Relaxed point defects in In4PAs3 (P-43m)

Each is one defect in a periodic cell, named by the atoms that it adds and removes. Nearby atoms may have rearranged, and its site needn't be the most stable one. Unless it was free, the lattice is the bulk crystal's, which may come from another functional.

One interstitial P atom (As18In24P7, charge -2, atomic moments summing to 0.6 μB), relaxed in r2SCAN+rVV10:
49
Lattice="-6.032 -6.032 6.032 -6.032 6.032 6.032 -6.032 0 -12.064" pbc="T T T"
In -10.562 -1.471 -7.49
In -7.518 1.505 -7.519
As -9.03 -2.969 -6.02
P -12.008 0.023 -6.011
P -6.05 0.02 -6.024
As -9.025 2.996 -6.02
In -10.62 -4.663 -4.55
In -7.5 -1.473 -4.546
In -10.543 1.517 -4.521
As -3.077 0.014 -3.108
As -12.028 -3.008 -3.024
As -8.989 0.023 -3.012
As -12.066 3.027 -2.977
In -10.465 -1.501 -1.498
In -4.575 -1.449 -1.534
In -16.622 -1.319 -1.47
In -13.474 1.364 -1.453
In -7.49 1.507 -1.464
In -10.572 4.539 -1.382
In -7.511 -4.53 -1.35
P -15.065 0.015 0.019
P -11.756 0.016 0.04
P -6.013 0.017 0.016
P -0.273 0.018 -0.014
As -8.991 -2.959 0.086
As -8.985 3.027 0.054
In -10.625 -4.492 1.442
In -1.561 -1.5 1.523
In -13.501 -1.311 1.505
In -4.543 1.515 1.499
In -7.476 4.575 1.501
In -7.454 -1.446 1.561
In -10.427 1.492 1.569
As -12.077 -2.969 3.015
As -6 -3.05 3.038
As -3.044 0.021 3.033
As -12.07 2.98 3.028
As -8.958 0.015 3.131
As -5.993 3.063 3.053
As -15.077 0.033 3.259
In -7.641 -4.546 4.493
In -10.586 -1.46 4.56
In -7.446 1.535 4.623
As -9.076 -3.004 6.009
As -9.076 3.07 5.98
P -12.041 0.007 6.051
In -7.481 -1.495 7.441
In -10.549 1.504 7.43
As -9.012 0.022 8.839

One interstitial As atom (As19In24P6, charge +1), relaxed in r2SCAN+rVV10:
49
Lattice="-6.032 -6.032 6.032 -6.032 6.032 6.032 -6.032 0 -12.064" pbc="T T T"
In -7.401 -1.368 -10.585
As -8.989 0.111 -9.097
In -7.647 1.546 -7.328
As -8.953 -2.894 -6.173
P -12.013 -0.009 -6.058
P -6.158 -0.052 -5.94
As -9.167 3.109 -5.915
In -10.683 -4.614 -5.525
In -13.435 -1.576 -4.63
In -10.624 1.464 -4.503
In -4.729 1.496 -4.518
In -7.555 -1.52 -4.374
As -11.238 -5.229 -3.145
As -14.952 -0.077 -3.063
As -3.155 -0.027 -3.112
As -12.014 3.077 -3
As -6.132 3.097 -2.977
As -6.043 -3.057 -2.91
As -9.099 0.011 -2.948
As -12.065 -2.944 -2.756
In -13.486 1.493 -1.553
In -7.536 1.492 -1.458
In -4.511 -1.52 -1.441
In -10.531 -1.404 -1.289
In -7.466 -4.448 -1.235
In -10.59 4.421 -1.225
P -6.045 -0.035 -0.046
P -12.115 0.063 0.071
As -9.095 -2.994 0.176
As -9.034 2.9 0.156
In -4.556 1.436 1.385
In -13.654 -1.356 1.545
In -7.482 -1.44 1.535
In -7.519 4.549 1.52
In -10.605 1.425 1.618
As -6.046 2.904 2.927
As -5.96 -3.013 2.975
As -9.029 -0.023 3.104
As -15.025 -0.013 3.405
In -7.667 -4.489 4.297
In -4.499 4.414 4.335
In -4.507 -1.384 4.427
In -10.595 -1.485 4.589
In -7.511 1.503 4.596
P -6.243 5.851 5.523
As -9.029 -3.047 5.995
P -12.026 -0.017 6.12
As -8.982 3.05 6.102
In -10.479 1.448 7.527

One interstitial As atom (As19In24P6, charge -1), loosely relaxed in r2SCAN+rVV10:
49
Lattice="-6.032 -6.032 6.032 -6.032 6.032 6.032 -6.032 0 -12.064" pbc="T T T"
As -8.997 0.041 -9.087
In -10.504 -1.416 -7.515
In -7.462 1.437 -7.487
P -5.982 -0.043 -6.066
As -9.027 2.952 -6.062
As -8.962 -2.921 -6.015
P -12.03 -0.013 -6.012
As -11.128 5.54 -5.107
In -4.601 1.518 -4.615
In -13.554 -1.424 -4.517
In -7.434 -1.445 -4.499
In -10.565 1.483 -4.522
In -13.52 4.496 -4.458
In -10.417 -4.239 -4.314
As -3.058 0.084 -3.113
As -9.019 0.007 -2.994
As -6.051 3.022 -3.019
As -12.098 -2.89 -2.895
As -15.063 0.029 -2.941
As -12.075 2.891 -2.903
In -4.395 -1.495 -1.497
In -7.478 1.48 -1.466
In -10.527 4.523 -1.524
In -10.55 -1.412 -1.406
In -13.507 1.406 -1.33
P -5.99 -0.066 -0.082
As -9.013 -2.986 0.029
As -9.033 2.986 0.013
P -12.053 -0.048 0.143
In -4.531 1.401 1.369
In -13.655 -1.481 1.542
In -7.484 -1.432 1.484
In -10.563 1.49 1.528
In -7.533 4.513 1.542
As -6.009 2.86 2.912
As -5.948 -2.924 2.984
As -9.026 0.001 3.046
As -12 3.027 3.07
As -14.959 0.106 3.183
In -7.554 -4.367 4.413
In -4.54 4.452 4.412
In -10.582 -1.484 4.547
In -7.485 1.473 4.58
In -13.406 1.514 4.695
P -6.778 5.499 5.206
As -9.036 -2.975 6.049
P -12.027 -0.068 6.123
As -9.038 2.939 6.098
In -10.577 1.434 7.553

One interstitial As atom (As19In24P6, charge -3), loosely relaxed in r2SCAN+rVV10:
49
Lattice="-6.032 -6.032 6.032 -6.032 6.032 6.032 -6.032 0 -12.064" pbc="T T T"
P -6.032 -0.016 -12.01
In -7.496 -1.432 -10.412
In -7.517 1.515 -7.474
In -10.621 4.511 -7.431
As -9.324 -2.741 -6.392
P -6.068 0.007 -5.98
As -9.016 3.059 -5.957
In -10.355 -4.523 -4.747
In -7.47 -1.707 -4.658
In -13.561 -1.436 -4.461
In -10.575 1.504 -4.489
In -4.598 1.501 -4.493
As -12.076 -3.22 -3.223
As -8.952 -0.099 -3.147
As -6.12 3.064 -3.014
As -15.109 0.003 -2.895
As -3.077 0.046 -2.885
As -12.051 3.01 -2.909
As -5.783 -2.809 -2.748
In -10.31 -1.927 -1.822
In -7.631 1.501 -1.504
In -13.366 1.316 -1.381
In -10.587 4.58 -1.387
In -4.616 -1.262 -1.144
P -11.658 -0.49 -0.398
As -8.947 -3.208 -0.01
As -9.114 2.988 0.085
P -6.167 0.209 0.176
As -13.34 1.643 1.178
In -13.405 -1.263 1.345
In -10.759 1.342 1.332
In -7.703 -1.429 1.454
In -4.576 1.626 1.58
In -7.621 4.584 1.557
As -6.18 -2.925 2.978
As -15.096 -0.042 3.099
As -9.213 0.029 3.051
As -3.113 0.078 3.075
As -6.136 3.065 3.106
In -4.925 -1.22 4.535
In -13.346 1.471 4.494
In -7.486 -4.531 4.598
In -10.634 -1.537 4.609
In -7.769 1.621 4.575
As -9.03 -2.986 6.076
P -12.046 -0.042 6.141
P -6.26 0.231 6.105
As -9.102 3.142 6.226
In -10.612 1.513 7.639

One interstitial As atom (As19In24P6, charge +2, atomic moments summing to 0.5 μB), loosely relaxed in r2SCAN+rVV10:
49
Lattice="-6.032 -6.032 6.032 -6.032 6.032 6.032 -6.032 0 -12.064" pbc="T T T"
As -9.019 -0.004 -9.066
In -7.523 1.494 -7.532
As -9.092 -2.999 -6.1
P -5.991 0.046 -6.074
As -9.053 2.991 -6.042
In -10.681 -4.592 -4.557
In -7.507 -1.261 -4.556
In -10.576 1.48 -4.557
In -4.528 1.488 -4.541
As -12.082 -3.018 -3.032
As -9.099 0.012 -2.964
As -2.999 -0.005 -3.038
As -12.059 3.018 -3.049
As -6.02 2.99 -3.012
In -13.541 1.437 -1.638
In -10.576 -1.566 -1.479
In -7.511 1.488 -1.488
In -10.607 4.497 -1.465
In -4.459 -1.331 -1.354
As -9.025 -3.029 0.017
P -12.058 -0.007 -0.005
P -6.069 0.022 0.038
As -9.018 3.028 -0.008
As -13.502 1.847 1.439
In -13.544 -1.56 1.481
In -7.509 -1.499 1.506
In -10.425 1.443 1.481
In -4.546 1.485 1.5
In -7.494 4.519 1.507
As -6.021 -3.037 3.028
As -15.086 -0.027 3.022
As -6.033 2.986 3.032
As -9.036 -0.066 3.072
As -11.998 3.035 3.066
In -7.52 -4.557 4.549
In -4.672 -1.335 4.453
In -7.533 1.485 4.545
In -10.596 -1.528 4.579
In -13.534 1.431 4.646
In -4.562 4.513 4.557
As -9.05 -3.052 6.031
As -9.075 2.994 6.03
P -6.059 5.992 6
P -12.042 -0.043 6.071
P -6.067 0.021 6.059
In -7.534 -1.508 7.493
In -10.581 1.468 7.525
In -7.527 4.528 7.49
As -9.085 -0.064 9.022

One interstitial As atom (As19In24P6, charge -2, atomic moments summing to 0.6 μB), loosely relaxed in r2SCAN+rVV10:
49
Lattice="-6.032 -6.032 6.032 -6.032 6.032 6.032 -6.032 0 -12.064" pbc="T T T"
P -6.061 -0.014 -12.016
In -7.526 -1.454 -10.451
In -7.529 1.5 -7.502
In -10.628 4.53 -7.428
As -9.288 -2.805 -6.342
P -6.06 0.024 -5.998
As -9.032 3.034 -5.988
In -10.426 -4.536 -4.722
In -7.472 -1.645 -4.652
In -13.58 -1.449 -4.482
In -10.573 1.505 -4.502
In -4.58 1.491 -4.496
As -12.079 -3.177 -3.183
As -8.987 -0.093 -3.111
As -6.089 3.029 -2.986
As -15.117 -0.008 -2.915
As -3.085 0.023 -2.897
As -12.037 3.033 -2.947
As -5.823 -2.829 -2.782
In -10.36 -1.869 -1.753
In -13.378 1.352 -1.466
In -7.615 1.488 -1.495
In -10.583 4.609 -1.423
In -4.654 -1.258 -1.164
P -11.731 -0.434 -0.286
As -8.961 -3.181 -0.002
As -9.088 3.03 0.039
P -6.174 0.202 0.195
As -13.232 1.646 1.09
In -13.431 -1.389 1.388
In -10.656 1.414 1.372
In -7.665 -1.452 1.486
In -4.57 1.613 1.588
In -7.602 4.58 1.559
As -6.142 -2.934 3.022
As -15.068 -0.028 3.042
As -9.186 0.014 3.062
As -3.112 0.047 3.071
As -6.12 3.066 3.104
In -13.378 1.466 4.502
In -7.51 -4.538 4.583
In -10.64 -1.516 4.624
In -4.884 -1.229 4.593
In -7.738 1.611 4.571
As -9.045 -2.997 6.069
P -12.058 -0.023 6.14
P -6.257 0.221 6.121
As -9.127 3.126 6.178
In -10.61 1.52 7.631

One interstitial In atom (As18In25P6, charge +3), relaxed in r2SCAN+rVV10:
49
Lattice="-6.032 -6.032 6.032 -6.032 6.032 6.032 -6.032 0 -12.064" pbc="T T T"
In -7.546 1.475 -7.535
As -9.071 -3 -6.065
P -6.017 0.056 -6.054
As -9.085 2.993 -6.081
P -12.078 -0.001 -6.014
In -10.766 -4.549 -4.553
In -10.581 1.477 -4.584
In -7.521 -1.319 -4.544
In -4.535 1.479 -4.529
As -12.034 3.057 -3.088
As -12.125 -2.983 -2.997
As -3.007 -0.012 -3.041
As -9.071 0.063 -2.985
As -5.979 2.993 -2.979
In -13.549 1.488 -1.686
In -10.517 -1.546 -1.548
In -7.464 1.472 -1.475
In -4.444 -1.385 -1.374
In -10.674 4.46 -1.384
In -7.513 -4.552 -1.313
P -12.06 0.013 0.009
P -6.033 -0.001 0.027
P -0.049 -0.018 -0.034
As -8.968 3.053 -0.033
As -9.062 -2.983 0.052
In -13.545 -1.683 1.483
In -7.479 -1.488 1.505
In -1.518 -1.481 1.452
In -13.575 1.509 1.509
In -10.365 1.489 1.489
In -4.547 1.495 1.493
In -7.473 4.548 1.515
As -6.041 -3.059 3.021
As -15.105 -0.032 3.028
As -3.011 -0.01 3
As -12.024 3.034 3.028
As -6.017 3.008 3.024
As -8.996 -0.034 3.056
In -7.553 -4.543 4.548
In -4.661 -1.39 4.451
In -7.489 1.494 4.547
In -4.573 4.561 4.545
In -10.563 -1.474 4.568
As -9.063 -3.029 6.03
As -9.045 2.977 6.03
P -12.034 -0.022 6.061
In -7.544 -1.49 7.478
In -10.578 1.487 7.52
As -9.08 -0.042 9.014

One interstitial In atom (As18In25P6, charge +1), relaxed in r2SCAN+rVV10:
49
Lattice="-6.032 -6.032 6.032 -6.032 6.032 6.032 -6.032 0 -12.064" pbc="T T T"
As -9.035 -0.026 -9.052
In -7.526 1.552 -7.599
P -5.889 0.181 -6.199
As -9.086 -2.97 -5.99
As -9.028 3.006 -6.019
In -10.796 -4.74 -4.767
In -7.311 -1.27 -4.761
In -10.577 1.474 -4.547
As -12.014 -2.975 -3.053
As -3.048 -0.023 -3.066
In -9.047 -3.009 -3.02
As -6.083 -2.977 -2.989
As -15.047 -0.024 -2.971
As -9.045 -0.033 -3.021
As -12.062 3.016 -3.019
As -6.033 3.016 -3.02
In -4.567 -1.456 -1.472
In -7.517 1.475 -1.489
In -13.596 1.561 -1.469
In -10.543 4.551 -1.532
In -10.777 -1.272 -1.284
As -9.007 -2.969 -0.045
P -6.021 0.026 -0.006
As -9.062 3.009 -0.016
P -12.198 0.179 0.155
In -10.529 -4.47 1.463
In -13.577 -1.477 1.523
In -7.479 -1.451 1.473
In -4.523 1.453 1.474
In -7.529 4.459 1.534
In -10.566 1.55 1.56
As -6.032 -3.024 3.013
As -9.059 -0.027 3.015
As -15.079 0.07 3.012
As -6.031 2.924 3.015
In -7.546 -4.581 4.481
In -4.529 4.454 4.496
In -10.513 -1.569 4.554
In -4.581 -1.455 4.554
In -7.542 1.455 4.555
In -13.332 1.292 4.763
P -6.176 5.838 5.868
P -6.039 0.026 6.03
As -9.111 2.968 6.008
As -8.986 -3.067 6.051
P -11.917 -0.192 6.19
In -7.498 -1.453 7.494
In -7.581 4.464 7.503
In -10.547 1.452 7.579

One interstitial In atom (As18In25P6, charge +2, atomic moments summing to 0.6 μB), relaxed in r2SCAN+rVV10:
49
Lattice="-6.032 -6.032 6.032 -6.032 6.032 6.032 -6.032 0 -12.064" pbc="T T T"
As -9.037 -0.024 -9.048
In -7.539 1.532 -7.574
P -5.91 0.143 -6.175
As -9.081 -2.984 -5.991
As -9.037 3.008 -6.014
In -10.786 -4.729 -4.751
In -7.331 -1.29 -4.738
In -10.593 1.465 -4.564
As -3.044 -0.019 -3.061
As -12.019 -2.985 -3.043
In -9.047 -3.013 -3.018
As -6.076 -2.988 -2.997
As -15.05 -0.02 -2.977
As -9.046 -0.034 -3.019
As -12.058 3.014 -3.027
As -6.037 3.013 -3.013
In -4.562 -1.45 -1.465
In -13.58 1.54 -1.484
In -7.5 1.465 -1.473
In -10.553 4.539 -1.524
In -10.76 -1.29 -1.3
As -9.012 -2.982 -0.047
P -6.013 0.023 0.004
As -9.054 3.009 -0.023
P -12.182 0.142 0.134
In -10.546 -4.491 1.477
In -13.57 -1.49 1.517
In -7.473 -1.448 1.474
In -10.553 1.531 1.535
In -4.525 1.466 1.486
In -7.531 4.474 1.525
As -6.031 -3.022 3.013
As -9.056 -0.025 3.009
As -15.079 0.068 3.012
As -6.031 2.951 3.014
In -7.553 -4.558 4.486
In -10.515 -1.558 4.549
In -7.537 1.467 4.541
In -4.529 4.471 4.503
In -4.587 -1.45 4.553
In -13.341 1.301 4.746
P -6.162 5.874 5.888
P -6.047 0.023 6.02
As -9.095 2.978 6.002
As -8.999 -3.054 6.057
P -11.93 -0.159 6.168
In -7.5 -1.447 7.49
In -7.577 4.476 7.508
In -10.54 1.474 7.572

In in place of one P atom (As18In25P5, charge -2), relaxed in r2SCAN+rVV10:
48
Lattice="-6.032 -6.032 6.032 -6.032 6.032 6.032 -6.032 0 -12.064" pbc="T T T"
In -7.488 1.448 -7.576
In -10.593 -1.472 -7.499
P -5.993 0.002 -6.083
As -8.989 2.943 -6.058
As -9.009 -2.955 -6.003
In -7.471 -1.434 -4.571
In -10.583 1.501 -4.553
In -4.56 1.5 -4.599
In -10.539 -4.47 -4.482
In -13.584 4.456 -4.503
As -3.058 0.024 -3.073
As -6.041 -3.001 -3.008
As -12.044 -2.936 -2.964
As -15.048 -0.034 -3.023
As -9.043 0.005 -3.022
As -12.089 2.931 -2.947
In -4.507 -1.5 -1.499
In -7.508 1.498 -1.516
In -10.565 4.521 -1.516
In -10.601 -1.413 -1.441
In -13.582 1.443 -1.422
P -6.012 0.009 -0.08
As -9.047 -2.962 -0.002
As -9.047 2.994 -0.005
P -12.082 0.008 0.076
In -7.491 -1.413 1.438
In -4.512 1.447 1.417
In -13.588 -1.5 1.496
In -10.585 1.501 1.509
In -7.53 4.52 1.509
As -6.006 2.934 2.944
As -12.054 -3.001 3.003
As -6.049 -2.936 2.959
As -9.052 0.005 3.015
As -3.05 -0.032 3.021
As -15.037 0.026 3.066
In -7.555 -4.474 4.477
In -7.512 1.5 4.547
In -4.516 4.459 4.505
In -10.623 -1.433 4.566
In -13.535 1.5 4.595
In -6.034 -6.027 6.034
As -9.082 -2.955 5.995
P -6.032 0.012 6.03
P -12.101 0.003 6.078
As -9.107 2.941 6.052
In -7.502 -1.47 7.497
In -10.606 1.447 7.572

In in place of one P atom (As18In25P5, charge -1, atomic moments summing to 0.6 μB), relaxed in r2SCAN+rVV10:
48
Lattice="-6.032 -6.032 6.032 -6.032 6.032 6.032 -6.032 0 -12.064" pbc="T T T"
In -7.517 1.474 -7.549
P -6.043 -0.01 -6.081
As -9.018 3.012 -6.062
As -9.035 -3.017 -6.001
In -13.49 -1.527 -4.603
In -7.508 -1.461 -4.566
In -10.592 1.524 -4.573
In -4.596 1.507 -4.627
In -10.451 -4.567 -4.389
As -14.955 0.007 -3.103
As -3.12 -0.026 -3.141
As -12.028 -2.992 -2.982
As -6.048 -3.01 -3.013
As -9.061 0.02 -3.045
As -12.084 3.002 -2.991
In -4.541 -1.493 -1.499
In -10.589 -1.425 -1.466
In -7.516 1.485 -1.518
In -10.572 4.521 -1.483
In -13.538 1.474 -1.447
P -6.031 0.005 -0.052
As -9.05 -2.97 -0.002
P -12.066 0.009 0.049
As -9.047 2.98 -0.002
In -4.559 1.474 1.438
In -13.555 -1.495 1.493
In -7.503 -1.435 1.466
In -10.578 1.487 1.516
In -7.52 4.519 1.48
In -1.61 -1.469 1.61
As -12.048 -3.01 3.01
As -6.063 -3 2.983
As -9.031 0.018 3.039
As -6.006 3.001 2.985
As -14.974 -0.026 3.136
As -3.135 0.011 3.092
In -7.653 -4.566 4.395
In -10.592 -1.453 4.561
In -4.598 -1.526 4.594
In -13.502 1.509 4.624
In -7.501 1.524 4.565
In -6.03 -6.012 6.029
As -9.065 -3.009 5.994
P -6.029 0.012 6.027
P -12.055 -0.005 6.078
As -9.077 3.011 6.053
In -10.574 1.472 7.546
In -10.456 -1.461 10.451

In in place of one As atom (As17In25P6, charge -2), loosely relaxed in r2SCAN+rVV10:
48
Lattice="-6.032 -6.032 6.032 -6.032 6.032 6.032 -6.032 0 -12.064" pbc="T T T"
In -10.594 -1.509 -7.475
In -7.493 1.418 -7.497
As -9.034 -3.051 -6.035
P -6.047 -0.085 -5.969
As -9.059 2.981 -6.039
In -10.601 -4.607 -4.573
In -4.536 1.456 -4.581
In -7.556 -1.519 -4.503
In -10.583 1.493 -4.548
In -12.064 -3.014 -3.017
As -6.052 -3.015 -2.958
As -9.026 0.042 -2.989
As -3.016 -0.022 -3.022
As -12.062 3.019 -3.022
In -4.554 -1.475 -1.468
In -13.541 1.494 -1.496
In -7.475 1.51 -1.507
In -10.579 4.557 -1.488
In -10.593 -1.436 -1.448
As -9.023 -2.994 0.029
P -6.033 0.006 0.006
P -12.049 0.072 0.049
As -9.036 3.015 -0.01
In -13.531 -1.509 1.434
In -7.509 -1.479 1.511
In -1.479 -1.474 1.478
In -10.591 1.542 1.514
In -4.506 1.463 1.468
In -7.507 4.554 1.461
As -12.032 -3.016 2.971
As -15.042 -0.056 2.987
As -3.051 -0.058 3.034
As -9.047 0.037 3.011
As -6.01 3.016 2.951
As -6.063 -3.017 3.053
In -10.587 -1.478 4.514
In -7.501 1.539 4.511
In -7.526 -4.58 4.572
In -13.587 1.463 4.557
As -9.072 -2.997 5.992
P -12.062 0.005 6.019
P -6.044 0.069 5.973
As -9.056 3.016 6.032
P -6.012 5.95 5.961
In -7.501 -1.442 7.471
In -10.618 1.512 7.531
As -9.066 0.041 9.009
In -10.536 -1.517 10.525

In in place of one As atom (As17In25P6, charge -1, atomic moments summing to 0.6 μB), loosely relaxed in r2SCAN+rVV10:
48
Lattice="-6.032 -6.032 6.032 -6.032 6.032 6.032 -6.032 0 -12.064" pbc="T T T"
As -9.017 -0.024 -9.04
In -7.424 1.367 -7.418
As -9.09 -3.046 -6.032
As -9.007 2.984 -6.039
P -6.028 -0.132 -5.916
In -10.669 -4.67 -4.648
In -4.537 1.458 -4.561
In -7.588 -1.551 -4.484
In -10.559 1.512 -4.549
In -12.063 -3.023 -3.024
As -6.054 -3.017 -2.951
As -9.06 0.018 -2.979
As -3.013 -0.019 -3.021
As -12.063 3.013 -3.02
In -4.555 -1.472 -1.469
In -13.57 1.516 -1.491
In -7.481 1.49 -1.496
In -10.579 4.532 -1.474
In -10.672 -1.352 -1.381
As -9.075 -2.986 -0.002
P -6.019 0.007 0.012
As -9.028 3.004 -0.001
P -12.111 0.113 0.1
In -13.551 -1.493 1.493
In -7.516 -1.484 1.485
In -10.578 1.544 1.532
In -4.49 1.468 1.469
In -7.503 4.56 1.458
As -6.006 3.012 2.937
As -12.035 -3.019 2.995
As -6.057 -3.018 3.029
As -15.102 -0.026 2.999
As -9.048 0.014 3.011
In -10.577 -1.484 4.541
In -4.543 -1.489 4.533
In -7.518 1.549 4.488
In -7.523 -4.573 4.555
In -13.601 1.472 4.551
P -5.987 0.118 5.919
P -6.03 5.9 5.906
As -9.016 -2.984 6.027
P -12.075 0.009 6.01
As -9.067 3.005 6.025
In -7.421 -1.346 7.409
In -10.615 1.491 7.519
In -7.511 4.533 7.495
As -9.037 0.021 9
In -10.505 -1.553 10.504

As in place of one In atom (As37In47P12, charge +2), relaxed in r2SCAN+rVV10:
96
Lattice="6.032 12.064 6.032 6.032 6.032 -12.064 -6.032 12.064 -6.032" pbc="T T T"
In 1.424 16.596 -13.539
As -3.006 15.071 -12.067
As 3.015 15.096 -12.071
P -0.001 18.076 -12.031
As 3.014 21.09 -12.039
In 4.539 10.579 -10.649
In 1.477 13.539 -10.581
In -1.495 16.588 -10.562
In 4.551 16.613 -10.57
In 1.481 19.564 -10.552
In 4.56 22.636 -10.57
As 6.088 8.958 -9.131
As 3.05 12.038 -9.051
As 3.015 24.109 -9.052
As -0.012 15.064 -9.005
As 6.041 15.081 -9.043
As 3.012 18.076 -9.033
As -0.002 21.093 -9.035
As 6.026 21.09 -9.039
As 6.038 27.102 -9.04
In 4.546 7.437 -7.507
In 1.503 10.556 -7.528
In 7.578 10.564 -7.523
In -1.473 13.469 -7.519
In 4.564 13.543 -7.519
In 1.486 16.607 -7.491
In 7.518 16.617 -7.507
In 4.54 19.567 -7.503
In 1.485 22.633 -7.513
In 7.501 22.64 -7.525
In 4.537 25.581 -7.507
P 6.052 12.031 -6.065
As 3.059 9.032 -6.044
P 0.034 12.044 -6.033
As -3.097 14.99 -5.975
As 3.029 15.061 -6.034
As 9.086 15.108 -6.03
P -0.033 18.063 -6.012
P 6.029 18.084 -6.027
As 2.997 21.086 -6.024
As 9.024 21.098 -6.03
P 6.03 24.11 -6.023
P -5.923 12.155 -5.921
In 1.485 7.506 -4.556
In -1.472 10.563 -4.61
In 1.514 13.532 -4.551
In 7.541 13.539 -4.569
In 4.548 22.613 -4.56
In 4.573 10.574 -4.547
As -4.539 13.542 -4.541
In -1.489 16.596 -4.485
In 4.551 16.601 -4.548
In 10.591 16.609 -4.476
In 1.463 19.572 -4.523
In 7.49 19.573 -4.547
As -3.083 12.105 -3.086
As 3.014 6.005 -2.981
As -0.006 9.062 -3.017
As 3.031 12.043 -3.019
As 0.026 15.058 -3.018
As 6.039 15.054 -3.035
As 3.012 18.077 -3.017
As 9.024 18.087 -3.013
As 0.002 21.14 -2.977
As 6.029 21.102 -3.005
As 3.019 24.119 -3.039
In 1.416 4.546 -1.493
In -1.495 7.523 -1.495
In 4.546 7.511 -1.468
In 1.494 10.58 -1.482
In 4.561 13.535 -1.491
In -1.475 13.591 -1.477
In 1.495 16.604 -1.472
In 7.503 16.581 -1.484
In 4.557 19.548 -1.495
In -1.465 19.584 -1.465
In 1.555 22.642 -1.472
P -0.002 6.049 -0.003
As 3.021 9.049 0.009
P -0.009 12.052 -0.009
P 6.037 12.052 -0.002
As 3.025 15.058 -0.005
P 0.002 18.077 0.002
P 6.04 18.077 0
As 3.023 21.07 0.006
In 1.483 7.53 1.482
In 4.557 10.585 1.487
In 1.49 13.549 1.49
In 7.518 13.54 1.459
In 4.539 16.608 1.47
In 1.487 19.544 1.486
As 3.02 6.051 3.02
As 3.043 12.057 3.044
As 6.034 15.065 2.993
As 3.023 18.077 3.024
In 4.562 13.592 4.562

P in place of one In atom (As36In47P13, charge +2), relaxed in r2SCAN+rVV10:
96
Lattice="6.032 12.064 6.032 6.032 6.032 -12.064 -6.032 12.064 -6.032" pbc="T T T"
P 0.171 18.266 -17.92
As 3.023 12.051 -15.068
In 4.537 13.562 -13.555
In 1.423 16.617 -13.556
In 4.567 25.624 -13.525
P 6.031 12.087 -12.062
As -3.008 15.079 -12.062
As 3.007 15.11 -12.078
P 6.012 18.089 -12.081
P 6.031 24.112 -12.061
P -0.001 18.075 -12.027
As 3.011 21.089 -12.039
In 4.559 10.568 -10.645
In 1.476 13.543 -10.575
In 7.515 13.571 -10.578
In -1.495 16.59 -10.552
In 4.548 16.617 -10.57
In 7.517 19.584 -10.575
In 4.556 22.639 -10.571
In 7.516 25.578 -10.576
In 1.479 19.565 -10.548
As 6.15 8.897 -9.191
As 3.059 12.033 -9.054
As 3.013 24.112 -9.051
As -0.005 9.046 -9.033
As 9.051 12.089 -9.041
As -0.022 15.061 -8.987
As 6.042 15.09 -9.039
As 3.007 18.076 -9.028
As 9.082 18.104 -9.009
As -0.005 21.093 -9.031
As 6.021 21.093 -9.036
As 6.037 27.106 -9.038
In 4.566 7.436 -7.522
In 7.58 10.547 -7.541
In 1.509 10.558 -7.524
In -1.491 13.467 -7.495
In 4.567 13.544 -7.52
In 1.479 16.611 -7.483
In 7.522 16.626 -7.503
In 4.534 19.571 -7.5
In 10.596 19.651 -7.492
In 1.481 22.636 -7.512
In 7.495 22.649 -7.524
In 4.531 25.588 -7.505
As 3.074 9.028 -6.051
P 6.061 12.027 -6.076
P 0.035 12.044 -6.029
As 3.03 15.062 -6.034
As 9.101 15.13 -6.024
P -0.046 18.059 -5.999
P 6.026 18.09 -6.025
As 2.988 21.087 -6.019
As 9.017 21.11 -6.022
P 6.024 24.117 -6.02
As -3.162 14.928 -5.908
In 1.488 7.51 -4.553
In -1.492 10.584 -4.606
P -4.555 13.538 -4.553
In 1.515 13.534 -4.55
In 7.549 13.544 -4.577
In 4.544 22.616 -4.557
In 4.579 10.578 -4.55
In -1.51 16.58 -4.479
In 4.548 16.604 -4.547
In 10.613 16.637 -4.469
In 1.452 19.577 -4.51
In 7.485 19.578 -4.543
As -3.155 12.174 -3.153
As 3.006 6 -2.967
As -0.016 9.075 -3.021
As 3.033 12.043 -3.021
As 0.024 15.057 -3.017
As 6.04 15.055 -3.04
As 3.01 18.08 -3.014
As 9.022 18.094 -3.011
As 0.004 21.162 -2.958
As 3.016 24.126 -3.037
In 1.416 4.534 -1.469
In 4.541 7.512 -1.461
In 1.492 10.584 -1.481
In 4.561 13.539 -1.494
In -1.495 13.589 -1.493
In 1.491 16.607 -1.471
In 7.502 16.583 -1.485
In 4.554 19.555 -1.494
In 1.559 22.67 -1.446
As 3.021 9.059 0.015
P 6.036 12.058 -0.001
As 3.025 15.061 -0.005
P 6.041 18.084 -0.002
As 3.02 21.074 0.011
In 4.557 10.595 1.495
In 7.516 13.546 1.459
In 4.537 16.616 1.469
As 6.035 15.076 2.993
